Relaxed structures from a DFT study of the gas-phase reaction WCl5 + SiF(OSiH3)3 → WCl4F + SiCl(OSiH3)3; second reactant: a molecular model of a fluoride, surface modeled: silica

They can include metastable forms and fragments. Learned potentials proposed many of the starting structures.

A free molecule (4 Cl, 1 F and 1 W atoms, doublet), relaxed in ωB97X-D3(BJ):
6
pbc="F F F"
W 0.072 0.025 0.048
Cl -0.633 1.04 -1.805
Cl -1.19 1.433 1.354
Cl -1.237 -1.701 0.567
Cl 1.461 -1.338 -1.173
F 1.527 0.541 1.01

The reactants' complex (5 Cl, 1 F, 9 H, 3 O, 4 Si and 1 W atoms, doublet), relaxed in ωB97X-D3(BJ):
23
pbc="F F F"
W 1.695 -1.895 -1.418
Cl 3.819 -1.087 -0.938
Cl 1.788 -3.144 0.46
Cl -0.489 -2.574 -1.803
Cl 1.37 -0.192 -2.899
Cl 2.498 -3.4 -2.865
F -0.903 -1.903 1.148
Si -0.599 -0.413 0.743
O 0.911 -0.327 0.016
Si 1.83 1.102 0.272
H 2.672 0.89 1.464
H 2.586 1.453 -0.933
H 0.819 2.158 0.516
O -1.702 0.19 -0.233
Si -2.637 0.053 -1.592
H -1.786 0.162 -2.796
H -3.592 1.186 -1.542
H -3.375 -1.229 -1.567
O -0.476 0.437 2.098
Si -0.999 1.833 2.81
H 0.19 2.565 3.305
H -1.89 1.479 3.938
H -1.729 2.656 1.816
